Crystal record: FrNa2AsSe4 (I-42m)

This crystal was derived from FrNa2AsS4 (I-42m; itself a constructed crystal) by replacing S by Se.

Method
r2SCAN: meta-GGA DFT (our DFT code), gave the structure
HSE06: hybrid DFT (our DFT code), at the r2SCAN geometry
PBEsol: plane-wave DFT (our DFT code), relaxed for itself
PET-MAD-S 1.6: machine-learned potential, relaxed for itself

Computing times, on virtual CPUs of a shared AMD EPYC server
Method | k-points | One run
r2SCAN (our DFT code) | 5×5×5 | 63 s on 1 CPU
PBEsol (our DFT code) | 5×5×5 | 68 s on 1 CPU
r2SCAN+D3(BJ) (our DFT code) | 5×5×5 | 39 s on 1 CPU
TASK (VASP) | 5×5×5 | not given
M06-SX (VASP) | 3×3×3 | not given
HSE06 (our DFT code) | 3×3×3 | 51 s on 2 CPUs
PET-MAD-S 1.6 | n/a | under 1 s on 1 CPU
One run is the wall time to compute the 8-atom cell from scratch, at fixed geometry with those k-points, plus any analysis of its bands, orbitals and charges, which differs between methods.

Structure
The crystal is tetragonal, I-42m (No. 121), with a = 7.588 Å, c = 9.185 Å. Its sites are Na 4d (0, 1/2, 1/4); Se 8i (0.179, 0.179, 0.357); As 2b (0, 0, 1/2); Fr 2a (0, 0, 0). As has 4 Se at 2.33 Å.

Properties
Property | Method and value
Band gap (eV) | r2SCAN gives 1.69, HSE06 gives 2.37, PBEsol gives 1.23
Formation energy (eV/atom) | r2SCAN gives −0.871, PBEsol gives −0.685
Volume per atom (Å³) | r2SCAN gives 33.05, PBEsol gives 31.99, PET-MAD-S 1.6 gives 33.54
Mean static permittivity | r2SCAN gives 7.2
Bulk modulus (GPa) | PBEsol gives 19, PET-MAD-S 1.6 gives 21
Harmonic-mean electron mass (m_e) | r2SCAN gives 0.813, PBEsol gives 0.731
Long-wavelength refractive index | r2SCAN gives 2.03
Shear modulus (GPa) | PBEsol gives 7, PET-MAD-S 1.6 gives 6
Debye temperature from elasticity (K) | PBEsol gives 130, PET-MAD-S 1.6 gives 130

In r2SCAN the gap is direct; the valence edge is mainly Se p; the conduction edge is mainly Se p and As s. TASK in the program VASP disagrees on the harmonic-mean electron mass, giving 1.021 m_e.

Stability
At 0 K, r2SCAN finds no imaginary vibration at the zone centre, though PBEsol finds a vibration that is very soft or unstable.